Relaxed structures from a DFT study of a free-standing (110) film of 8 cation layers cut from polar orthorhombic (Pca21) HfO2; polar axis c, with 1 HCl taken up on each face per 36 Å² cell

They can include metastable forms, forms that only their symmetry keeps from distorting, and reference structures, such as a clean host or a free molecule. Many lattices were held, and may come from another functional. Learned potentials proposed many of the starting structures, and made any amorphous part.

A film (2 Cl, 2 H, 16 Hf and 32 O atoms), relaxed in r2SCAN+rVV10:
52
Lattice="5.0381 0 0 0 7.2419 0 0 0 31" pbc="T T F"
Cl 1.651 2.926 6.978
H 3.077 1.343 8.192
O 3.014 0.738 8.945
O 0.008 5.327 9.012
Hf 1.24 3.664 9.238
O 2.433 5.349 9.246
Hf 1.211 6.962 9.49
O 0.455 1.694 9.652
O 3.003 3.188 10.234
Hf 3.767 5.166 10.736
Hf 3.795 1.467 10.882
O 5.007 6.842 11.149
O 0.44 3.986 11.156
O 2.484 7.045 11.157
O 5.023 1.754 12.577
O 3.022 4.64 12.594
O 2.509 1.903 12.706
Hf 1.246 0.068 12.878
Hf 1.239 3.558 12.974
O 0.54 5.498 13.474
O 3.071 7.002 13.91
Hf 3.757 1.708 14.405
Hf 3.751 5.192 14.525
O 5.014 3.373 14.684
O 0.55 0.654 14.77
O 2.496 3.494 14.806
O 3.069 1.14 16.231
O 5.014 5.542 16.196
O 2.495 5.663 16.316
Hf 1.232 3.844 16.476
Hf 1.237 0.086 16.596
O 0.55 2.035 17.09
O 3.059 3.538 17.525
Hf 3.757 5.478 18.026
Hf 3.764 1.726 18.123
O 5.026 7.134 18.294
O 2.503 0.04 18.424
O 0.504 4.397 18.407
O 5.001 1.992 19.844
O 2.959 5.048 19.845
O 2.487 2.194 19.852
Hf 1.274 0.328 20.118
Hf 1.247 3.871 20.264
O 0.482 5.849 20.764
O 2.974 0.1 21.345
Hf 3.729 2.074 21.511
O 4.951 3.688 21.754
Hf 3.759 5.372 21.762
O 2.526 3.71 21.99
O 0.495 1.057 22.056
H 0.557 0.453 22.809
Cl 4.168 6.113 24.022
